Relaxed surfaces of HgTe2La2O2 (P42/nmc)

Miller indices refer to the conventional cell with roughly a = 4.2 Å, c = 19.7 Å. A slab's termination, or an adsorbate's site, needn't be the most stable one. Unless it was free, the lattice is the bulk crystal's, which may come from another functional.

A (001) slab (4 Hg, 8 La, 8 O and 8 Te atoms), relaxed in r2SCAN with the first 14 atoms held:
28
Lattice="5.9774 0 0 0 5.9774 0 0 0 35.3848" pbc="T T F"
Te 4.483 1.494 13.916
Te 1.494 4.483 13.916
Hg 0 0 15.804
Hg 2.989 2.989 15.804
Te 1.494 1.494 17.692
Te 4.483 4.483 17.692
La 4.483 1.494 19.579
La 1.494 4.483 19.579
O 0 0 20.718
O 2.989 2.989 20.718
O 2.989 0 20.763
O 0 2.989 20.763
La 1.494 1.494 21.901
La 4.483 4.483 21.901
Te 4.483 4.483 8.017
La 4.483 1.494 9.74
La 1.494 4.483 9.74
O 0.042 0.042 10.892
O 2.94 0.049 10.864
O 0.049 2.94 10.864
O 2.947 2.947 10.892
La 4.483 4.483 11.936
La 1.494 1.494 12.122
Te 4.483 1.494 23.813
Te 1.494 4.483 23.813
Hg 2.622 0.367 25.672
Hg 0.367 2.622 25.672
Te 1.494 1.494 27.828

A (001) slab (4 Hg, 8 La, 8 O and 8 Te atoms), relaxed in r2SCAN:
28
Lattice="5.9774 0 0 0 5.9774 0 0 0 35.3848" pbc="T T F"
Hg 0 0 8.889
Te 1.797 1.797 9.424
Te 4.18 4.18 9.424
La 4.47 1.507 11.619
La 1.507 4.47 11.619
O 0 0 12.723
O 2.989 0 12.781
O 0 2.989 12.781
O 2.989 2.989 12.773
La 1.488 1.488 13.922
La 4.489 4.489 13.922
Te 4.483 1.495 15.806
Te 1.495 4.483 15.806
Hg 2.989 0 17.692
Hg 0 2.989 17.692
Te 1.494 1.494 19.579
Te 4.483 4.483 19.579
La 4.477 1.501 21.463
La 1.501 4.477 21.463
O 0 0 22.612
O 2.989 0 22.604
O 0 2.989 22.604
O 2.989 2.989 22.662
La 1.482 1.482 23.766
La 4.496 4.496 23.766
Te 4.786 1.192 25.961
Te 1.192 4.786 25.961
Hg 2.989 2.989 26.496

A (001) slab (2 Hg, 4 La, 4 O and 4 Te atoms), relaxed in r2SCAN with the first 6 atoms held:
14
Lattice="4.2266 0 0 0 4.2266 0 0 0 33.4965" pbc="T T F"
Te 2.113 0 13.916
Hg 0 0 15.804
Te 0 2.113 17.692
La 2.113 0 19.579
O 0 0 20.718
O 2.113 2.113 20.763
Te 0 2.113 7.606
La 2.113 0 9.629
O 0 0 10.839
O 2.113 2.113 10.819
La 0 2.113 11.932
La 0 2.113 21.902
Te 2.113 0 23.784
Hg 2.113 2.113 25.802

A (104) slab (8 Hg, 16 La, 16 O and 16 Te atoms), relaxed in r2SCAN:
56
Lattice="4.2266 0 0 0 25.994 0 0 0 26.9062" pbc="T T F"
Te 0 7.38 7.922
Te 0 20.325 7.961
O 0 3.789 8.102
O 0 16.705 8.163
Hg 0 22.977 8.324
La 2.113 4.761 8.746
Hg 2.113 9.053 8.737
La 2.113 17.512 8.815
Te 2.113 24.843 8.765
La 0 1.702 8.909
La 0 14.46 8.941
Te 2.113 11.812 9.001
O 2.113 2.472 9.612
O 2.113 15.334 9.596
Hg 0 20.46 10.785
O 0 1.071 11.187
O 0 14.073 11.219
Te 0 4.699 11.5
Te 0 17.745 11.519
La 0 11.74 11.866
La 0 24.803 11.896
La 2.113 1.973 12.006
La 2.113 14.872 12.049
Te 2.113 9.005 12.057
Te 2.113 21.991 12.068
Hg 2.113 6.321 12.538
O 2.113 12.624 12.686
O 2.113 25.655 12.694
O 0 11.247 14.22
O 0 24.21 14.213
Hg 0 17.55 14.369
Te 0 1.88 14.838
Te 0 14.867 14.849
La 0 9 14.857
La 0 21.898 14.9
La 2.113 12.131 15.04
La 2.113 25.062 15.01
Te 2.113 6.126 15.387
Te 2.113 19.172 15.406
O 2.113 9.798 15.687
O 2.113 22.8 15.719
Hg 2.113 3.411 16.121
O 0 8.538 17.31
O 0 21.4 17.294
Te 0 12.059 17.905
La 2.113 9.411 17.965
La 2.113 22.17 17.997
La 0 6.36 18.091
Te 0 25.022 18.142
Hg 0 14.818 18.17
La 0 19.111 18.16
Hg 2.113 0.895 18.582
O 2.113 7.167 18.743
O 2.113 20.082 18.804
Te 2.113 3.547 18.945
Te 2.113 16.491 18.984

A (114) slab (10 Hg, 20 La, 20 O and 20 Te atoms), relaxed in r2SCAN with the first 18 atoms held:
70
Lattice="5.9774 0 0 0 23.0819 0 0 0 27.2203" pbc="T T F"
La 4.483 7.805 11.731
La 4.483 19.346 11.731
La 1.494 9.791 12.933
La 1.494 21.332 12.933
Te 4.483 4.643 13.31
Te 4.483 16.184 13.31
Hg 2.989 2.253 13.61
O 0 8.005 13.598
O 2.989 8.043 13.622
Hg 0 13.794 13.61
O 2.989 19.546 13.598
O 0 19.584 13.622
Te 4.483 11.405 13.91
Te 4.483 22.946 13.91
La 1.494 6.257 14.287
La 1.494 17.798 14.287
La 4.483 8.243 15.49
La 4.483 19.784 15.49
Te 4.41 8.262 7.842
Te 4.556 19.803 7.842
La 1.593 1.313 8.217
La 1.396 12.854 8.217
Hg 4.342 5.688 8.284
Hg 4.624 17.229 8.284
Te 4.577 3.037 8.444
Te 4.389 14.578 8.444
O 0.052 11.243 8.664
O 2.787 11.275 8.691
O 0.202 22.816 8.691
O 2.936 22.784 8.664
La 1.431 9.374 9.205
La 1.557 20.915 9.205
La 4.418 11.297 10.348
La 4.548 22.838 10.348
Te 1.514 6.228 10.583
Te 1.475 17.769 10.583
Hg 0.021 3.92 10.993
Hg 2.968 15.461 10.993
O 2.95 9.546 11.074
O 5.951 9.599 11.098
O 0.039 21.087 11.074
O 3.015 21.14 11.098
Te 1.441 1.502 11.411
Te 1.548 13.043 11.411
Te 1.441 3.005 15.809
Te 1.548 14.546 15.809
O 3.015 6.449 16.123
O 0.039 6.501 16.146
O 2.95 18.042 16.146
O 5.951 17.99 16.123
Hg 0.021 0.586 16.227
Hg 2.968 12.127 16.227
Te 1.475 9.82 16.637
Te 1.514 21.361 16.637
La 4.548 4.751 16.872
La 4.418 16.292 16.872
La 1.557 6.674 18.015
La 1.431 18.215 18.015
O 0.202 4.773 18.53
O 2.787 16.314 18.53
O 2.936 4.805 18.556
O 0.052 16.346 18.556
Te 4.577 1.47 18.776
Te 4.389 13.011 18.776
Hg 4.624 10.36 18.936
Hg 4.342 21.901 18.936
La 1.593 3.194 19.003
La 1.396 14.735 19.003
Te 4.556 7.785 19.379
Te 4.41 19.326 19.379

A (101) slab (6 Hg, 12 La, 12 O and 12 Te atoms), relaxed in r2SCAN:
42
Lattice="4.2266 0 0 0 20.1921 0 0 0 28.039" pbc="T T F"
Te 2.113 1.967 8.042
Hg 0 0.217 8.506
La 0 13.93 8.961
O 0 4.738 9.066
O 2.113 14.804 9.111
La 2.113 5.583 9.201
Te 0 17.865 9.435
Te 2.113 11.616 10.078
La 0 3.065 10.73
O 2.113 4.262 10.992
O 0 14.672 11.072
Te 0 7.376 11.263
La 2.113 15.791 11.292
Hg 2.113 9.304 11.591
Hg 0 19.164 11.909
Te 2.113 0.873 12.438
La 0 12.919 12.75
O 0 3.905 13.002
O 2.113 14.077 13.014
La 2.113 5.077 13.235
Te 0 17.098 13.841
Te 2.113 10.536 14.198
La 0 2.365 14.804
O 2.113 3.537 15.037
O 0 13.557 15.025
La 2.113 14.715 15.289
Te 0 6.569 15.601
Hg 2.113 8.47 16.13
Hg 0 18.33 16.448
La 0 11.843 16.747
Te 2.113 0.066 16.776
O 0 3.18 17.047
O 2.113 12.962 16.967
La 2.113 4.377 17.309
Te 0 16.018 17.961
Te 2.113 9.769 18.604
La 0 1.859 18.838
O 0 12.83 18.928
O 2.113 2.704 18.973
La 2.113 13.704 19.078
Hg 2.113 7.225 19.533
Te 0 5.475 19.997

A (001) slab (8 Hg, 16 La, 16 O and 16 Te atoms), relaxed in r2SCAN with the first 28 atoms held:
56
Lattice="8.4533 0 0 0 8.4533 0 0 0 35.3848" pbc="T T F"
Te 0 2.113 13.916
Te 4.227 2.113 13.916
Te 0 6.34 13.916
Te 4.227 6.34 13.916
Hg 0 0 15.804
Hg 4.227 0 15.804
Hg 0 4.227 15.804
Hg 4.227 4.227 15.804
Te 2.113 0 17.692
Te 6.34 0 17.692
Te 2.113 4.227 17.692
Te 6.34 4.227 17.692
La 0 2.113 19.579
La 4.227 2.113 19.579
La 0 6.34 19.579
La 4.227 6.34 19.579
O 0 0 20.718
O 4.227 0 20.718
O 0 4.227 20.718
O 4.227 4.227 20.718
O 2.113 2.113 20.763
O 6.34 2.113 20.763
O 2.113 6.34 20.763
O 6.34 6.34 20.763
La 2.113 0 21.901
La 6.34 0 21.901
La 2.113 4.227 21.901
La 6.34 4.227 21.901
Te 6.34 0 8.017
Te 2.113 4.227 8.017
La 0 2.113 9.745
La 4.227 2.113 9.745
La 0 6.34 9.745
La 4.227 6.34 9.745
O 0.057 0 10.898
O 4.17 0 10.898
O 2.113 2.043 10.869
O 6.34 2.184 10.869
O 4.284 4.227 10.898
O 8.396 4.227 10.898
O 6.34 6.269 10.869
O 2.113 6.41 10.869
La 6.34 0 11.943
La 2.113 4.226 11.943
La 2.113 0 12.129
La 6.34 4.227 12.129
Te 0 6.34 23.631
Te 4.227 6.34 23.631
Te 0 2.113 23.993
Te 4.227 2.113 23.993
Hg 2.113 1.026 25.58
Hg 6.34 3.2 25.58
Hg 0 6.34 26.341
Hg 4.227 6.34 26.341
Te 6.34 4.978 27.652
Te 2.113 7.702 27.652
